Relaxed structures from a DFT study of these cases:
- a single Ru adatom on bare θ-TaN(0001), ending in Ta
- a 2-atom Ru cluster on bare θ-TaN(0001), ending in Ta
- a 3-atom Ru cluster on bare θ-TaN(0001), ending in Ta
- a 4-atom Ru cluster on bare θ-TaN(0001), ending in Ta
- a 5-atom Ru cluster on bare θ-TaN(0001), ending in Ta
- a 6-atom Ru cluster on bare θ-TaN(0001), ending in Ta

They can include metastable forms and reference structures, such as a clean host or a free molecule. Learned potentials proposed many of the starting structures, and made any amorphous part.

A slab (N36RuTa48), relaxed in PBEsol with the first 36 atoms held:
85
Lattice="10.1499 0 0 -5.0749 8.79 0 0 0 27.1" pbc="T T F"
Ta 0 0 2
Ta 5.075 0 2
Ta 2.537 1.465 2
Ta 7.612 1.465 2
Ta 0 2.93 2
Ta 5.075 2.93 2
Ta -2.538 4.395 2
Ta 2.537 4.395 2
Ta 0 5.86 2
Ta 5.075 5.86 2
Ta -2.538 7.325 2
Ta 2.537 7.325 2
N 3.383 0 3.44
N 8.458 0 3.44
N 0.846 1.465 3.44
N 5.921 1.465 3.44
N -1.692 2.93 3.44
N 3.383 2.93 3.44
N 0.846 4.395 3.44
N 5.921 4.395 3.44
N -1.692 5.86 3.44
N 3.383 5.86 3.44
N -4.229 7.325 3.44
N 0.846 7.325 3.44
Ta 0 0 4.88
Ta 5.075 0 4.88
Ta 2.537 1.465 4.88
Ta 7.612 1.465 4.88
Ta 0 2.93 4.88
Ta 5.075 2.93 4.88
Ta -2.538 4.395 4.88
Ta 2.537 4.395 4.88
Ta 0 5.86 4.88
Ta 5.075 5.86 4.88
Ta -2.538 7.325 4.88
Ta 2.537 7.325 4.88
N 8.456 0.003 6.315
N 0.846 1.465 6.318
N 5.92 1.464 6.316
N -1.691 2.93 6.316
N 3.383 2.929 6.316
N 0.849 4.395 6.315
N 5.921 4.395 6.32
N -1.691 5.86 6.316
N 3.383 5.861 6.316
N -4.23 7.326 6.316
N 0.846 7.325 6.318
N -1.693 8.787 6.315
Ta 10.148 0.001 7.756
Ta 2.537 1.463 7.756
Ta 7.611 1.468 7.758
Ta 0.002 2.931 7.756
Ta 5.073 2.927 7.756
Ta -2.534 4.395 7.756
Ta 2.54 4.395 7.758
Ta 0.002 5.859 7.756
Ta 5.073 5.863 7.756
Ta -2.539 7.322 7.758
Ta 2.537 7.327 7.756
Ta -0.002 8.789 7.756
N 8.45 0.013 9.177
N 5.923 1.448 9.16
N 0.846 1.465 9.156
N -1.678 2.919 9.16
N 3.367 2.924 9.16
N 0.861 4.395 9.177
N 5.921 4.395 9.164
N -1.677 5.871 9.16
N 3.367 5.867 9.16
N -4.227 7.343 9.16
N 0.846 7.325 9.156
N -1.699 8.777 9.177
Ta -0.01 0.027 10.615
Ta 2.519 1.444 10.615
Ta 7.6 1.486 10.627
Ta 0.028 2.925 10.615
Ta 5.076 2.933 10.634
Ta 2.562 4.395 10.627
Ta 7.61 4.395 10.635
Ta 0.028 5.865 10.616
Ta 5.076 5.858 10.635
Ta -2.55 7.304 10.628
Ta 2.519 7.347 10.615
Ta -0.01 8.764 10.615
Ru 5.921 4.395 12.449

A slab (N36RuTa48, net moment 4 μB), relaxed in r2SCAN+rVV10 with the first 36 atoms held:
85
Lattice="10.1499 0 0 -5.0749 8.79 0 0 0 27.1" pbc="T T F"
Ta 0 0 2
Ta 5.075 0 2
Ta 2.537 1.465 2
Ta 7.612 1.465 2
Ta 0 2.93 2
Ta 5.075 2.93 2
Ta -2.538 4.395 2
Ta 2.537 4.395 2
Ta 0 5.86 2
Ta 5.075 5.86 2
Ta -2.538 7.325 2
Ta 2.537 7.325 2
N 3.383 0 3.44
N 8.458 0 3.44
N 0.846 1.465 3.44
N 5.921 1.465 3.44
N -1.692 2.93 3.44
N 3.383 2.93 3.44
N 0.846 4.395 3.44
N 5.921 4.395 3.44
N -1.692 5.86 3.44
N 3.383 5.86 3.44
N -4.229 7.325 3.44
N 0.846 7.325 3.44
Ta 0 0 4.88
Ta 5.075 0 4.88
Ta 2.537 1.465 4.88
Ta 7.612 1.465 4.88
Ta 0 2.93 4.88
Ta 5.075 2.93 4.88
Ta -2.538 4.395 4.88
Ta 2.537 4.395 4.88
Ta 0 5.86 4.88
Ta 5.075 5.86 4.88
Ta -2.538 7.325 4.88
Ta 2.537 7.325 4.88
N 8.456 0.003 6.32
N 0.846 1.465 6.323
N 5.92 1.464 6.321
N -1.691 2.93 6.321
N 3.383 2.929 6.321
N 0.849 4.395 6.32
N 5.92 4.395 6.325
N -1.691 5.86 6.321
N 3.383 5.861 6.321
N -4.23 7.326 6.321
N 0.846 7.325 6.323
N -1.693 8.787 6.32
Ta 10.148 0.002 7.768
Ta 2.537 1.463 7.768
Ta 7.611 1.468 7.77
Ta 0.002 2.931 7.768
Ta 5.073 2.927 7.768
Ta -2.534 4.395 7.768
Ta 2.54 4.395 7.77
Ta 0.002 5.859 7.768
Ta 5.073 5.863 7.768
Ta -2.539 7.322 7.77
Ta 2.537 7.327 7.768
Ta -0.002 8.789 7.768
N 8.451 0.013 9.192
N 5.922 1.447 9.175
N 0.846 1.465 9.172
N -1.677 2.919 9.175
N 3.366 2.923 9.175
N 0.86 4.395 9.192
N 5.92 4.395 9.181
N -1.677 5.871 9.175
N 3.366 5.867 9.175
N -4.227 7.343 9.175
N 0.846 7.325 9.172
N -1.699 8.777 9.192
Ta -0.011 0.028 10.645
Ta 2.519 1.441 10.645
Ta 0.03 2.926 10.645
Ta 0.03 5.864 10.645
Ta 2.519 7.349 10.645
Ta -0.012 8.762 10.645
Ta 7.599 1.488 10.655
Ta 5.076 2.932 10.664
Ta 2.564 4.395 10.655
Ta 7.611 4.395 10.664
Ta 5.075 5.859 10.664
Ta -2.551 7.302 10.655
Ru 5.921 4.395 12.48

A slab (N36RuTa48), relaxed in RPBE with the first 36 atoms held:
85
Lattice="10.1499 0 0 -5.0749 8.79 0 0 0 27.1" pbc="T T F"
Ta 0 0 2
Ta 5.075 0 2
Ta 2.537 1.465 2
Ta 7.612 1.465 2
Ta 0 2.93 2
Ta 5.075 2.93 2
Ta -2.538 4.395 2
Ta 2.537 4.395 2
Ta 0 5.86 2
Ta 5.075 5.86 2
Ta -2.538 7.325 2
Ta 2.537 7.325 2
N 3.383 0 3.44
N 8.458 0 3.44
N 0.846 1.465 3.44
N 5.921 1.465 3.44
N -1.692 2.93 3.44
N 3.383 2.93 3.44
N 0.846 4.395 3.44
N 5.921 4.395 3.44
N -1.692 5.86 3.44
N 3.383 5.86 3.44
N -4.229 7.325 3.44
N 0.846 7.325 3.44
Ta 0 0 4.88
Ta 5.075 0 4.88
Ta 2.537 1.465 4.88
Ta 7.612 1.465 4.88
Ta 0 2.93 4.88
Ta 5.075 2.93 4.88
Ta -2.538 4.395 4.88
Ta 2.537 4.395 4.88
Ta 0 5.86 4.88
Ta 5.075 5.86 4.88
Ta -2.538 7.325 4.88
Ta 2.537 7.325 4.88
N 8.457 0.002 6.343
N 0.846 1.465 6.346
N 5.92 1.465 6.344
N -1.691 2.931 6.344
N 3.383 2.929 6.344
N 0.848 4.395 6.343
N 5.92 4.395 6.348
N -1.691 5.859 6.344
N 3.383 5.861 6.344
N -4.23 7.325 6.344
N 0.846 7.325 6.346
N -1.693 8.788 6.343
Ta 10.148 0.001 7.811
Ta 2.537 1.463 7.811
Ta 7.611 1.467 7.813
Ta 0.001 2.931 7.811
Ta 5.073 2.927 7.813
Ta -2.535 4.395 7.813
Ta 2.54 4.395 7.813
Ta 0.001 5.859 7.811
Ta 5.073 5.863 7.813
Ta -2.539 7.323 7.813
Ta 2.537 7.327 7.811
Ta -0.002 8.789 7.811
N 5.923 1.448 9.243
N 0.846 1.465 9.24
N -1.678 2.919 9.243
N 3.367 2.924 9.243
N -1.678 5.871 9.243
N 3.367 5.866 9.243
N -4.227 7.342 9.243
N 0.846 7.325 9.241
N 8.451 0.013 9.26
N 0.86 4.395 9.26
N 5.92 4.395 9.253
N -1.699 8.777 9.26
Ta -0.011 0.026 10.728
Ta 2.519 1.443 10.728
Ta 7.6 1.485 10.739
Ta 0.028 2.926 10.728
Ta 2.561 4.395 10.739
Ta 0.028 5.864 10.728
Ta -2.549 7.305 10.739
Ta 2.52 7.347 10.728
Ta -0.011 8.763 10.728
Ta 5.075 2.931 10.753
Ta -2.538 4.395 10.752
Ta 5.075 5.86 10.753
Ru 5.921 4.395 12.61

A slab (N36Ru2Ta48), relaxed in PBEsol with the first 36 atoms held:
86
Lattice="10.1499 0 0 -5.0749 8.79 0 0 0 27.1" pbc="T T F"
Ta 0 0 2
Ta 5.075 0 2
Ta 2.537 1.465 2
Ta 7.612 1.465 2
Ta 0 2.93 2
Ta 5.075 2.93 2
Ta -2.538 4.395 2
Ta 2.537 4.395 2
Ta 0 5.86 2
Ta 5.075 5.86 2
Ta -2.538 7.325 2
Ta 2.537 7.325 2
N 3.383 0 3.44
N 8.458 0 3.44
N 0.846 1.465 3.44
N 5.921 1.465 3.44
N -1.692 2.93 3.44
N 3.383 2.93 3.44
N 0.846 4.395 3.44
N 5.921 4.395 3.44
N -1.692 5.86 3.44
N 3.383 5.86 3.44
N -4.229 7.325 3.44
N 0.846 7.325 3.44
Ta 0 0 4.88
Ta 5.075 0 4.88
Ta 2.537 1.465 4.88
Ta 7.612 1.465 4.88
Ta 0 2.93 4.88
Ta 5.075 2.93 4.88
Ta -2.538 4.395 4.88
Ta 2.537 4.395 4.88
Ta 0 5.86 4.88
Ta 5.075 5.86 4.88
Ta -2.538 7.325 4.88
Ta 2.537 7.325 4.88
N 3.382 0 6.314
N 8.457 0.002 6.316
N 0.845 1.467 6.316
N 5.92 1.463 6.315
N -1.691 2.928 6.314
N 3.383 2.929 6.317
N 0.848 4.395 6.315
N 5.919 4.394 6.317
N -1.69 5.861 6.317
N 3.384 5.861 6.314
N -4.231 7.327 6.314
N 0.847 7.324 6.316
Ta -2.537 4.394 7.75
Ta -0.002 0.002 7.755
Ta 2.538 1.464 7.758
Ta 7.612 1.464 7.758
Ta 0.001 2.93 7.758
Ta 5.072 2.925 7.757
Ta 2.539 4.394 7.758
Ta 0.006 5.86 7.757
Ta 5.073 5.863 7.754
Ta -2.539 7.328 7.754
Ta 2.538 7.324 7.758
Ta 0 8.788 7.758
N -4.24 7.345 9.145
N 3.388 0.004 9.164
N 8.454 0.007 9.171
N 5.922 1.439 9.168
N 0.841 1.471 9.171
N -1.683 2.915 9.152
N 3.371 2.925 9.157
N 0.868 4.38 9.168
N 5.917 4.388 9.16
N -1.685 5.86 9.159
N 3.378 5.857 9.164
N 0.856 7.333 9.156
Ta -0.015 0.025 10.616
Ta 2.522 1.47 10.615
Ta 7.595 1.466 10.624
Ta 0.008 2.945 10.624
Ta 5.091 2.922 10.642
Ta -2.529 4.382 10.627
Ta 2.57 4.378 10.627
Ta -0.001 5.843 10.64
Ta 5.089 5.862 10.64
Ta -2.546 7.313 10.639
Ta 2.54 7.34 10.617
Ta -0.002 8.754 10.627
Ru 5.874 4.426 12.456
Ru -1.692 5.915 12.456

A slab (N36Ru2Ta48, net moment 4.9 μB), relaxed in r2SCAN+rVV10 with the first 36 atoms held:
86
Lattice="10.1499 0 0 -5.0749 8.79 0 0 0 27.1" pbc="T T F"
Ta 0 0 2
Ta 5.075 0 2
Ta 2.537 1.465 2
Ta 7.612 1.465 2
Ta 0 2.93 2
Ta 5.075 2.93 2
Ta -2.538 4.395 2
Ta 2.537 4.395 2
Ta 0 5.86 2
Ta 5.075 5.86 2
Ta -2.538 7.325 2
Ta 2.537 7.325 2
N 3.383 0 3.44
N 8.458 0 3.44
N 0.846 1.465 3.44
N 5.921 1.465 3.44
N -1.692 2.93 3.44
N 3.383 2.93 3.44
N 0.846 4.395 3.44
N 5.921 4.395 3.44
N -1.692 5.86 3.44
N 3.383 5.86 3.44
N -4.229 7.325 3.44
N 0.846 7.325 3.44
Ta 0 0 4.88
Ta 5.075 0 4.88
Ta 2.537 1.465 4.88
Ta 7.612 1.465 4.88
Ta 0 2.93 4.88
Ta 5.075 2.93 4.88
Ta -2.538 4.395 4.88
Ta 2.537 4.395 4.88
Ta 0 5.86 4.88
Ta 5.075 5.86 4.88
Ta -2.538 7.325 4.88
Ta 2.537 7.325 4.88
N 3.382 -0.001 6.32
N 8.456 0.002 6.321
N 0.845 1.467 6.321
N 5.92 1.463 6.322
N -1.691 2.929 6.322
N 3.383 2.928 6.323
N 0.848 4.395 6.322
N 5.919 4.394 6.323
N -1.69 5.861 6.323
N 3.384 5.861 6.32
N -4.231 7.327 6.32
N 0.847 7.324 6.323
Ta -0.002 0.003 7.765
Ta 2.537 1.464 7.769
Ta 7.612 1.465 7.769
Ta 0 2.931 7.769
Ta 5.072 2.925 7.769
Ta -2.538 4.395 7.763
Ta 2.54 4.395 7.769
Ta 0.005 5.86 7.769
Ta 5.074 5.862 7.766
Ta -2.539 7.327 7.766
Ta 2.538 7.324 7.769
Ta -0.001 8.788 7.769
N 3.387 0.003 9.181
N 8.455 0.007 9.187
N 5.922 1.439 9.184
N 0.841 1.471 9.187
N -1.684 2.916 9.169
N 3.371 2.926 9.173
N 0.867 4.381 9.184
N 5.917 4.388 9.179
N -1.685 5.859 9.179
N 3.379 5.858 9.181
N -4.242 7.346 9.16
N 0.856 7.333 9.173
Ta -0.018 0.03 10.642
Ta 2.52 1.471 10.646
Ta 2.541 7.343 10.646
Ta 7.593 1.465 10.653
Ta 0.009 2.947 10.653
Ta 5.089 2.916 10.668
Ta -2.53 4.383 10.658
Ta 2.573 4.379 10.655
Ta 0.004 5.84 10.668
Ta 5.09 5.865 10.669
Ta -2.55 7.315 10.669
Ta -0.004 8.751 10.655
Ru 5.862 4.419 12.489
Ru -1.683 5.921 12.488

A slab (N36Ru2Ta48), relaxed in RPBE with the first 36 atoms held:
86
Lattice="10.1499 0 0 -5.0749 8.79 0 0 0 27.1" pbc="T T F"
Ta 0 0 2
Ta 5.075 0 2
Ta 2.537 1.465 2
Ta 7.612 1.465 2
Ta 0 2.93 2
Ta 5.075 2.93 2
Ta -2.538 4.395 2
Ta 2.537 4.395 2
Ta 0 5.86 2
Ta 5.075 5.86 2
Ta -2.538 7.325 2
Ta 2.537 7.325 2
N 3.383 0 3.44
N 8.458 0 3.44
N 0.846 1.465 3.44
N 5.921 1.465 3.44
N -1.692 2.93 3.44
N 3.383 2.93 3.44
N 0.846 4.395 3.44
N 5.921 4.395 3.44
N -1.692 5.86 3.44
N 3.383 5.86 3.44
N -4.229 7.325 3.44
N 0.846 7.325 3.44
Ta 0 0 4.88
Ta 5.075 0 4.88
Ta 2.537 1.465 4.88
Ta 7.612 1.465 4.88
Ta 0 2.93 4.88
Ta 5.075 2.93 4.88
Ta -2.538 4.395 4.88
Ta 2.537 4.395 4.88
Ta 0 5.86 4.88
Ta 5.075 5.86 4.88
Ta -2.538 7.325 4.88
Ta 2.537 7.325 4.88
N 8.456 0.001 6.343
N 0.845 1.467 6.343
N 5.919 1.463 6.343
N -1.692 2.929 6.344
N 3.383 2.929 6.345
N 0.848 4.395 6.343
N 5.92 4.394 6.346
N -1.69 5.86 6.346
N 3.384 5.861 6.342
N -4.23 7.326 6.343
N 0.846 7.324 6.345
N -1.693 8.789 6.342
Ta -0.001 0.002 7.807
Ta 2.538 1.464 7.813
Ta 7.612 1.465 7.812
Ta 0 2.931 7.812
Ta 5.073 2.927 7.813
Ta -2.538 4.396 7.811
Ta 2.539 4.395 7.813
Ta 0.004 5.86 7.813
Ta 5.074 5.862 7.812
Ta -2.539 7.326 7.812
Ta 2.538 7.324 7.812
Ta -0.001 8.788 7.813
N 3.386 0.001 9.246
N 5.92 1.44 9.25
N -1.685 2.919 9.236
N 3.371 2.925 9.239
N 0.868 4.383 9.25
N 3.38 5.858 9.246
N -4.241 7.345 9.227
N 0.856 7.333 9.239
N 8.455 0.007 9.253
N 0.841 1.472 9.253
N 5.918 4.389 9.251
N -1.685 5.86 9.251
Ta -0.016 0.028 10.722
Ta 2.521 1.469 10.729
Ta 7.595 1.464 10.733
Ta 0.009 2.945 10.733
Ta 2.569 4.38 10.737
Ta 2.541 7.341 10.728
Ta -0.003 8.755 10.737
Ta 5.085 2.915 10.755
Ta -2.531 4.383 10.753
Ta 0.007 5.843 10.755
Ta 5.086 5.864 10.759
Ta -2.547 7.317 10.759
Ru 5.843 4.414 12.623
Ru -1.669 5.937 12.623

A slab (N36Ru3Ta48), relaxed in PBEsol with the first 36 atoms held:
87
Lattice="10.1499 0 0 -5.0749 8.79 0 0 0 27.1" pbc="T T F"
Ta 0 0 2
Ta 5.075 0 2
Ta 2.537 1.465 2
Ta 7.612 1.465 2
Ta 0 2.93 2
Ta 5.075 2.93 2
Ta -2.538 4.395 2
Ta 2.537 4.395 2
Ta 0 5.86 2
Ta 5.075 5.86 2
Ta -2.538 7.325 2
Ta 2.537 7.325 2
N 3.383 0 3.44
N 8.458 0 3.44
N 0.846 1.465 3.44
N 5.921 1.465 3.44
N -1.692 2.93 3.44
N 3.383 2.93 3.44
N 0.846 4.395 3.44
N 5.921 4.395 3.44
N -1.692 5.86 3.44
N 3.383 5.86 3.44
N -4.229 7.325 3.44
N 0.846 7.325 3.44
Ta 0 0 4.88
Ta 5.075 0 4.88
Ta 2.537 1.465 4.88
Ta 7.612 1.465 4.88
Ta 0 2.93 4.88
Ta 5.075 2.93 4.88
Ta -2.538 4.395 4.88
Ta 2.537 4.395 4.88
Ta 0 5.86 4.88
Ta 5.075 5.86 4.88
Ta -2.538 7.325 4.88
Ta 2.537 7.325 4.88
N 3.383 0.002 6.316
N 8.458 0 6.313
N 0.844 1.464 6.316
N 5.919 1.467 6.316
N 3.383 2.93 6.313
N 8.457 2.928 6.316
N 0.844 4.392 6.315
N 5.923 4.396 6.316
N -1.692 5.86 6.313
N 3.386 5.86 6.315
N -4.227 7.324 6.316
N 0.844 7.328 6.315
Ta 5.072 0.005 7.758
Ta 10.149 0 7.758
Ta 2.538 1.466 7.758
Ta 7.613 1.464 7.758
Ta -0.003 2.925 7.758
Ta 5.074 2.93 7.758
Ta -2.537 4.396 7.758
Ta 2.537 4.395 7.75
Ta 0 5.86 7.75
Ta 5.081 5.86 7.758
Ta -2.537 7.324 7.758
Ta 2.537 7.325 7.75
N 0.838 4.383 9.148
N 3.397 5.86 9.148
N 0.839 7.338 9.148
N 3.366 0.008 9.165
N 8.465 0.013 9.15
N 0.847 1.446 9.165
N 5.922 1.484 9.165
N 3.39 2.917 9.15
N 8.441 2.922 9.165
N 5.936 4.384 9.165
N -1.706 5.86 9.15
N -4.214 7.336 9.165
Ta 5.075 -0.001 10.643
Ta 2.511 1.469 10.622
Ta 7.586 1.461 10.624
Ta 0 2.93 10.644
Ta 5.084 2.955 10.623
Ta -2.521 4.374 10.622
Ta 2.545 4.383 10.635
Ta -0.015 5.861 10.635
Ta 5.074 5.86 10.643
Ta -2.521 7.345 10.623
Ta 2.545 7.338 10.635
Ta 5.084 8.765 10.624
Ru 0.865 4.429 12.475
Ru 3.344 5.859 12.475
Ru 0.864 7.291 12.475

A slab (N36Ru3Ta48, net moment 4.8 μB), relaxed in r2SCAN+rVV10 with the first 36 atoms held:
87
Lattice="10.1499 0 0 -5.0749 8.79 0 0 0 27.1" pbc="T T F"
Ta 0 0 2
Ta 5.075 0 2
Ta 2.537 1.465 2
Ta 7.612 1.465 2
Ta 0 2.93 2
Ta 5.075 2.93 2
Ta -2.538 4.395 2
Ta 2.537 4.395 2
Ta 0 5.86 2
Ta 5.075 5.86 2
Ta -2.538 7.325 2
Ta 2.537 7.325 2
N 3.383 0 3.44
N 8.458 0 3.44
N 0.846 1.465 3.44
N 5.921 1.465 3.44
N -1.692 2.93 3.44
N 3.383 2.93 3.44
N 0.846 4.395 3.44
N 5.921 4.395 3.44
N -1.692 5.86 3.44
N 3.383 5.86 3.44
N -4.229 7.325 3.44
N 0.846 7.325 3.44
Ta 0 0 4.88
Ta 5.075 0 4.88
Ta 2.537 1.465 4.88
Ta 7.612 1.465 4.88
Ta 0 2.93 4.88
Ta 5.075 2.93 4.88
Ta -2.538 4.395 4.88
Ta 2.537 4.395 4.88
Ta 0 5.86 4.88
Ta 5.075 5.86 4.88
Ta -2.538 7.325 4.88
Ta 2.537 7.325 4.88
N 3.382 0.002 6.321
N 8.458 0 6.319
N 0.844 1.463 6.321
N 5.919 1.467 6.321
N 3.383 2.93 6.319
N 8.457 2.928 6.321
N 0.844 4.392 6.321
N 5.923 4.395 6.322
N -1.692 5.86 6.319
N 3.386 5.86 6.321
N -4.227 7.325 6.321
N 0.844 7.328 6.321
Ta 5.072 0.005 7.769
Ta 10.148 0 7.77
Ta 2.538 1.466 7.77
Ta 7.613 1.464 7.77
Ta -0.003 2.925 7.769
Ta 5.073 2.93 7.77
Ta -2.537 4.396 7.77
Ta 2.537 4.396 7.763
Ta 0 5.86 7.763
Ta 5.081 5.86 7.769
Ta -2.537 7.324 7.77
Ta 2.537 7.324 7.763
N 3.366 0.007 9.182
N 8.464 0.01 9.167
N 0.847 1.447 9.182
N 5.922 1.483 9.182
N 3.389 2.92 9.167
N 8.441 2.922 9.182
N 0.839 4.383 9.168
N 5.936 4.384 9.182
N -1.703 5.86 9.167
N 3.397 5.86 9.168
N -4.214 7.336 9.182
N 0.839 7.337 9.168
Ta 5.072 0.004 10.666
Ta 2.51 1.47 10.653
Ta 7.584 1.46 10.652
Ta -0.003 2.926 10.666
Ta 5.084 2.957 10.652
Ta -2.519 4.374 10.652
Ta 2.545 4.383 10.662
Ta -0.015 5.86 10.663
Ta 5.08 5.86 10.666
Ta -2.519 7.346 10.652
Ta 2.545 7.337 10.663
Ta 5.084 8.763 10.652
Ru 0.859 4.417 12.505
Ru 3.358 5.859 12.504
Ru 0.858 7.303 12.505

A slab (N36Ru3Ta48), relaxed in RPBE with the first 36 atoms held:
87
Lattice="10.1499 0 0 -5.0749 8.79 0 0 0 27.1" pbc="T T F"
Ta 0 0 2
Ta 5.075 0 2
Ta 2.537 1.465 2
Ta 7.612 1.465 2
Ta 0 2.93 2
Ta 5.075 2.93 2
Ta -2.538 4.395 2
Ta 2.537 4.395 2
Ta 0 5.86 2
Ta 5.075 5.86 2
Ta -2.538 7.325 2
Ta 2.537 7.325 2
N 3.383 0 3.44
N 8.458 0 3.44
N 0.846 1.465 3.44
N 5.921 1.465 3.44
N -1.692 2.93 3.44
N 3.383 2.93 3.44
N 0.846 4.395 3.44
N 5.921 4.395 3.44
N -1.692 5.86 3.44
N 3.383 5.86 3.44
N -4.229 7.325 3.44
N 0.846 7.325 3.44
Ta 0 0 4.88
Ta 5.075 0 4.88
Ta 2.537 1.465 4.88
Ta 7.612 1.465 4.88
Ta 0 2.93 4.88
Ta 5.075 2.93 4.88
Ta -2.538 4.395 4.88
Ta 2.537 4.395 4.88
Ta 0 5.86 4.88
Ta 5.075 5.86 4.88
Ta -2.538 7.325 4.88
Ta 2.537 7.325 4.88
N 3.382 0.002 6.343
N 8.458 -0.001 6.341
N 0.844 1.464 6.343
N 5.919 1.466 6.343
N 3.383 2.931 6.341
N 8.457 2.928 6.343
N 0.844 4.393 6.344
N 5.922 4.395 6.343
N -1.691 5.86 6.341
N 3.385 5.86 6.344
N -4.227 7.325 6.343
N 0.844 7.327 6.344
Ta 5.072 0.004 7.813
Ta 10.148 0 7.812
Ta 2.538 1.466 7.812
Ta 7.613 1.464 7.812
Ta -0.003 2.926 7.813
Ta 5.073 2.93 7.812
Ta -2.537 4.396 7.812
Ta 2.537 4.396 7.81
Ta 0 5.86 7.81
Ta 5.08 5.86 7.813
Ta -2.537 7.324 7.812
Ta 2.537 7.324 7.81
N 3.367 0.009 9.247
N 8.463 0.009 9.234
N 0.847 1.447 9.247
N 5.921 1.484 9.247
N 3.388 2.921 9.234
N 8.441 2.922 9.247
N 0.839 4.383 9.239
N 5.936 4.385 9.247
N -1.702 5.86 9.234
N 3.397 5.86 9.239
N -4.214 7.335 9.247
N 0.839 7.337 9.239
Ta 2.511 1.47 10.734
Ta 7.586 1.46 10.734
Ta 5.083 2.955 10.734
Ta -2.521 4.375 10.734
Ta -2.521 7.345 10.734
Ta 5.083 8.765 10.734
Ta 5.07 0.009 10.753
Ta -0.005 2.921 10.753
Ta 2.544 4.383 10.756
Ta -0.014 5.86 10.756
Ta 5.085 5.86 10.753
Ta 2.544 7.337 10.756
Ru 0.846 4.395 12.638
Ru 3.383 5.86 12.638
Ru 0.846 7.325 12.638

A slab (N36Ru4Ta48), relaxed in PBEsol with the first 36 atoms held:
88
Lattice="10.1499 0 0 -5.0749 8.79 0 0 0 27.1" pbc="T T F"
Ta 0 0 2
Ta 5.075 0 2
Ta 2.537 1.465 2
Ta 7.612 1.465 2
Ta 0 2.93 2
Ta 5.075 2.93 2
Ta -2.538 4.395 2
Ta 2.537 4.395 2
Ta 0 5.86 2
Ta 5.075 5.86 2
Ta -2.538 7.325 2
Ta 2.537 7.325 2
N 3.383 0 3.44
N 8.458 0 3.44
N 0.846 1.465 3.44
N 5.921 1.465 3.44
N -1.692 2.93 3.44
N 3.383 2.93 3.44
N 0.846 4.395 3.44
N 5.921 4.395 3.44
N -1.692 5.86 3.44
N 3.383 5.86 3.44
N -4.229 7.325 3.44
N 0.846 7.325 3.44
Ta 0 0 4.88
Ta 5.075 0 4.88
Ta 2.537 1.465 4.88
Ta 7.612 1.465 4.88
Ta 0 2.93 4.88
Ta 5.075 2.93 4.88
Ta -2.538 4.395 4.88
Ta 2.537 4.395 4.88
Ta 0 5.86 4.88
Ta 5.075 5.86 4.88
Ta -2.538 7.325 4.88
Ta 2.537 7.325 4.88
N 3.383 0 6.311
N 0.844 1.464 6.313
N 5.921 1.464 6.314
N 3.386 2.932 6.316
N 8.457 2.929 6.31
N 0.847 4.396 6.313
N 5.921 4.394 6.314
N -1.694 5.861 6.316
N 3.385 5.86 6.313
N 0.846 7.327 6.314
N 5.919 7.325 6.314
N 3.383 8.788 6.316
Ta -0.002 2.931 7.749
Ta 5.075 -0.001 7.759
Ta 2.538 1.466 7.75
Ta 7.61 1.465 7.757
Ta 5.079 2.932 7.759
Ta 2.538 4.395 7.756
Ta 7.608 4.392 7.755
Ta -0.002 5.862 7.75
Ta 5.075 5.863 7.761
Ta -2.538 7.327 7.757
Ta 2.54 7.325 7.759
Ta 5.073 8.787 7.759
N 8.443 2.916 9.138
N 0.844 4.406 9.139
N -1.68 8.787 9.144
N 5.93 1.447 9.175
N 0.838 1.464 9.153
N 3.394 2.93 9.15
N 5.916 4.407 9.157
N -1.698 5.871 9.166
N 3.401 5.876 9.168
N 0.857 7.346 9.161
N 5.91 7.316 9.164
N 3.371 8.787 9.161
Ta 0.001 0.022 10.644
Ta 5.076 0.007 10.629
Ta 7.624 1.437 10.622
Ta 2.545 1.458 10.634
Ta -0.032 2.948 10.63
Ta 5.057 2.916 10.644
Ta -2.535 4.407 10.643
Ta 0.004 5.876 10.632
Ta 5.103 5.854 10.635
Ta -2.53 7.321 10.643
Ta 2.532 7.327 10.619
Ta 2.554 4.421 10.656
Ru 0.88 1.551 12.484
Ru 3.334 2.935 12.493
Ru 0.823 4.316 12.505
Ru -1.71 5.829 12.469
